Relaxed surfaces of MnVCs2Se4 (P4222)

Miller indices refer to the conventional cell with roughly a = 6.2 Å, c = 13.5 Å. A slab's termination, or an adsorbate's site, needn't be the most stable one. Unless it was free, the lattice is the bulk crystal's, which may come from another functional.

A (001) slab (4 Cs, 2 Mn, 8 Se and 2 V atoms), relaxed in r2SCAN+rVV10:
16
Lattice="6.0165 0 0 0 6.0165 0 0 0 30.4334" pbc="T T F"
Cs 4.615 4.187 8.674
Se 4.31 1.265 10.294
Se 1.584 4.655 10.402
V 2.938 0.026 11.701
Mn 6.012 0.067 11.7
Se 1.596 1.418 13.034
Se 4.347 4.691 13.001
Cs 4.443 1.572 15.218
Cs 1.503 4.512 15.218
Se 1.324 1.669 17.436
Se 4.597 4.419 17.403
Mn 5.949 0.003 18.736
V 5.99 3.077 18.736
Se 1.36 4.431 20.035
Se 4.75 1.705 20.143
Cs 1.828 1.401 21.762

A (001) slab (4 Cs, 2 Mn, 8 Se and 2 V atoms, net moment 2 μB), relaxed in r2SCAN+rVV10 with the first 6 atoms held:
16
Lattice="6.0165 0 0 0 6.0165 0 0 0 28.2391" pbc="T T F"
Cs 1.541 1.541 13.022
Cs 4.476 4.476 13.022
Se 4.383 1.365 15.217
Se 1.634 4.651 15.217
Mn 0 0 16.536
V 3.008 0 16.536
Se 1.333 1.717 8.267
Se 4.683 4.3 8.267
Mn 0 0 9.457
V 0 3.008 9.539
Se 4.667 1.614 10.845
Se 1.349 4.402 10.845
Se 1.568 1.294 18.032
Se 4.449 4.723 18.032
Cs 4.565 1.725 19.622
Cs 1.452 4.292 19.622

A (102) slab (12 Cs, 6 Mn, 24 Se and 6 V atoms, net moment 0.3 μB), relaxed in r2SCAN+rVV10 with the first 18 atoms held:
48
Lattice="6.0165 0 0 0 18.5012 0 0 0 29.8865" pbc="T T F"
Se 4.383 5.451 12.556
Se 1.365 14.527 12.76
V 0 12.631 12.946
Se 1.365 10.736 13.133
Se 4.383 1.31 13.337
Cs 1.541 7.004 14.117
Cs 4.476 16.255 14.117
Se 4.651 12.739 14.848
Se 1.634 3.314 15.052
Mn 0 1.424 15.231
V 3.008 1.424 15.231
Mn 0 10.675 15.231
Se 1.634 18.036 15.411
Se 4.651 8.611 15.615
Cs 4.476 5.095 16.346
Cs 1.541 14.346 16.346
Se 4.383 1.538 17.126
Se 1.365 10.614 17.33
Se 1.3 18.432 7.994
Se 1.358 14.605 8.561
V 0.248 16.577 8.606
Se 4.324 5.526 8.779
Cs 4.432 1.931 9.048
Cs 1.734 11.112 9.48
Se 4.664 16.698 10.251
Mn 0.007 5.458 10.617
Se 1.601 7.397 10.578
Se 1.631 3.58 10.664
V 2.996 5.477 10.65
Mn 5.978 14.537 10.697
Se 4.701 12.441 11.007
Cs 1.488 0.058 11.745
Cs 4.475 8.996 11.956
V 5.982 8.76 17.542
Se 1.288 6.861 17.814
Se 4.354 15.925 18.003
Cs 4.463 12.396 18.482
Cs 1.57 3.157 18.774
Mn 5.477 6.615 19.545
Se 4.687 8.977 19.519
Se 1.6 17.808 19.819
Se 1.587 13.959 19.948
Mn 0.008 15.9 19.928
V 2.972 15.903 19.897
Se 4.609 4.534 20.134
Cs 4.601 0.998 20.823
Cs 1.71 10.298 20.888
Se 4.304 15.934 21.764
